Relaxed point defects in La2Mg3Sn4 (Cmce)

Each is one defect in a periodic cell, named by the atoms that it adds and removes. Nearby atoms may have rearranged, and its site needn't be the most stable one. Unless it was free, the lattice is the bulk crystal's, which may come from another functional.

One La vacancy (La11Mg18Sn24), relaxed in r2SCAN:
53
Lattice="6.4893 0 -8.7213 -3.2447 8.4621 -8.7213 0 0 26.164" pbc="T T T"
La 3.245 6.622 -12.389
Mg 4.884 3.614 -10.962
La -0.026 6.459 -9.415
Sn 3.257 5.274 -9.266
Mg 3.207 8.232 -8.709
Mg 1.623 4.926 -6.756
Sn -1.606 7.677 -6.483
Sn 1.553 7.741 -6.42
Sn 2.961 3.453 -4.748
Mg 3.389 0.599 -4.504
Sn 0.201 5.259 -3.984
La 3.295 6.58 -3.57
Mg 4.85 3.561 -2.342
Sn 1.687 0.669 -2.163
Sn 4.778 0.699 -2.062
Mg 1.565 3.519 -2.03
La 0.017 6.423 -0.632
Sn 3.278 5.25 -0.473
Mg 3.275 8.27 -0.005
Sn -0.031 2.981 0.549
La 3.228 1.927 0.731
Mg 1.581 4.765 2.249
Sn -1.617 7.632 2.246
Sn 1.617 7.637 2.226
Mg -1.589 4.766 2.266
Sn 3.496 3.433 3.941
Mg 3.091 0.594 4.246
Sn 0.004 5.503 4.783
La 3.201 6.573 5.15
Mg 1.646 3.544 6.383
Sn 4.81 0.671 6.595
Mg 4.889 3.529 6.635
Sn 1.717 0.666 6.698
La 0.017 6.486 7.987
Sn 3.209 5.233 8.273
Mg 3.248 8.286 8.699
Sn 0.024 3.027 9.028
La 3.263 1.881 9.505
Mg -1.574 4.896 10.702
Mg 1.607 4.814 10.86
Sn 1.601 7.675 10.946
Sn -1.56 7.726 11
La 0.044 1.903 12.359
Sn 3.242 3.204 12.614
Mg 3.246 0.227 13.039
Sn -0.18 5.259 13.421
Mg 1.6 3.624 15.197
Sn 1.649 0.783 15.323
Sn 4.844 0.774 15.311
Sn -0.006 3.043 17.87
La 3.243 1.931 18.15
Mg -1.603 4.826 19.602
La -0.049 1.895 21.087

One Mg vacancy (La12Mg17Sn24), relaxed in r2SCAN:
53
Lattice="6.4893 0 -8.7213 -3.2447 8.4621 -8.7213 0 0 26.164" pbc="T T T"
La 3.188 6.464 -12.372
Mg 4.826 3.616 -10.882
La 0.034 6.518 -9.434
Sn 3.246 5.341 -9.156
Sn 1.618 7.782 -6.565
Mg 1.651 4.897 -6.533
Sn -1.586 7.808 -6.54
Sn 3.264 3.145 -4.798
Mg 0.021 7.969 -4.219
Sn 0.016 5.151 -3.899
La 3.32 6.485 -3.657
Sn 4.862 0.737 -2.205
Sn 1.638 0.764 -2.169
Mg 1.656 3.593 -2.153
Mg 4.859 3.583 -2.173
La 0.031 6.499 -0.721
Sn 3.275 5.359 -0.499
Sn 0.038 3.08 0.427
La 3.231 1.95 0.608
Mg -1.58 4.847 2.176
Sn 1.637 7.604 2.159
Sn -1.608 7.691 2.181
Sn 1.788 4.685 2.323
La -0.042 1.94 3.665
Mg 0.049 8.432 4.369
Sn 0.082 5.272 4.897
La 3.246 6.574 5.117
Sn 1.675 0.757 6.461
Sn 4.847 0.756 6.467
Mg 4.962 3.548 6.674
Mg 1.508 3.552 6.733
La -0.021 6.529 8.039
Sn 3.269 5.232 8.253
Mg 3.262 8.162 8.631
Mg 0.049 0.066 8.697
Sn -0.068 3.158 9.274
La 3.221 1.93 9.451
Mg 1.631 4.86 10.901
Sn -1.626 7.713 10.87
Sn 1.646 7.715 10.917
Mg -1.665 4.859 10.971
La 0.121 1.914 12.388
Sn 3.283 3.131 12.624
Mg -0.023 8.317 13.111
Sn -0.11 5.21 13.546
Sn 1.667 0.743 15.261
Sn 4.89 0.791 15.304
Mg 1.632 3.598 15.289
Mg -0.02 0.063 17.419
Sn 0.025 3.16 17.937
La 3.284 1.949 18.201
Mg -1.614 4.912 19.62
La 0.032 1.956 21.092

One Sn vacancy (La12Mg18Sn23), relaxed in r2SCAN:
53
Lattice="6.4893 0 -8.7213 -3.2447 8.4621 -8.7213 0 0 26.164" pbc="T T T"
Mg 0.05 8.44 -13.025
La 3.275 6.551 -12.344
Mg 4.894 3.62 -10.891
La 0.028 6.549 -9.408
Sn 3.243 5.296 -9.166
Mg 3.254 8.412 -8.74
Mg 1.657 4.857 -6.526
Sn -1.593 7.724 -6.515
Sn 1.7 7.707 -6.506
Sn 3.311 3.175 -4.775
Sn 0.014 5.369 -3.904
La 3.272 6.552 -3.654
Sn 4.895 0.87 -2.154
Mg 1.661 3.674 -2.155
Mg 4.896 3.736 -2.154
Sn 1.685 0.826 -2.126
La -0.072 6.529 -0.806
Sn 3.202 5.413 -0.37
Mg 0.008 0.051 0.026
Mg 3.219 8.407 0.134
Sn 0.049 3.206 0.469
La 3.274 1.961 0.782
Sn -1.507 7.728 2.116
Mg -1.598 4.891 2.18
Mg 1.652 5.048 2.205
La 0.031 1.963 3.632
Sn 3.255 3.21 3.941
Mg 0.086 8.407 4.272
Mg 3.297 0.066 4.378
Sn 0.101 5.412 4.78
La 3.377 6.53 5.217
Sn 1.623 0.827 6.538
Sn 4.87 0.769 6.649
Mg 4.901 3.621 6.579
Mg 1.642 3.674 6.567
La 0.032 6.553 8.066
Sn 3.29 5.366 8.313
Sn -0.007 3.171 9.185
La 3.196 2.043 9.408
Mg 1.646 4.856 10.938
Sn 1.609 7.706 10.918
Mg -1.586 4.891 10.951
Sn -1.685 7.728 11.018
La 0.036 1.952 12.404
Sn 3.292 3.105 12.635
Sn 0.061 5.304 13.575
Sn 4.92 0.769 15.205
Sn 1.654 0.707 15.286
Mg 1.651 3.568 15.285
Sn 0.013 3.106 17.938
La 3.269 1.95 18.173
Mg -1.593 4.871 19.648
La 0.107 2.042 21.167

One interstitial H atom (HLa8Mg12Sn16), relaxed in r2SCAN with the lattice free:
37
Lattice="-3.2306 8.516 -0.0344 -6.4695 0.0321 -8.739 -6.4612 -0.0354 8.7327" pbc="T T T"
Mg -8.098 4.882 -6.619
Sn -8.057 7.748 -6.503
La -6.488 1.992 -5.09
Sn -9.707 3.259 -4.845
Mg -9.704 0.256 -4.405
Sn -6.461 5.502 -4.081
La -9.719 6.553 -3.64
H -6.466 3.496 -3.322
Mg -11.328 3.616 -2.2
Mg -8.109 3.602 -2.226
Mg -4.827 3.578 -2.221
Sn -8.103 0.724 -2.12
Sn -4.824 0.691 -2.126
Sn -11.318 0.754 -2.128
La -12.929 6.517 -0.746
La -6.467 6.53 -0.694
Sn -9.691 5.309 -0.492
Sn -3.233 5.273 -0.486
Mg -3.228 8.308 -0.035
Mg -9.705 8.38 -0.007
Sn -12.945 3.093 0.399
Sn -6.467 3.122 0.367
La -9.701 1.935 0.736
La -3.236 1.922 0.742
Mg -11.325 4.86 2.079
Mg -8.058 4.872 2.115
Mg -4.856 4.853 2.134
Sn -11.348 7.715 2.232
Sn -8.077 7.715 2.218
Sn -4.858 7.708 2.209
La -6.453 1.971 3.632
Sn -9.704 3.323 3.873
Mg -9.701 0.482 4.252
Sn -6.461 5.306 4.776
La -9.675 6.521 5.103
Mg -8.06 3.556 6.525
Sn -8.089 0.684 6.588
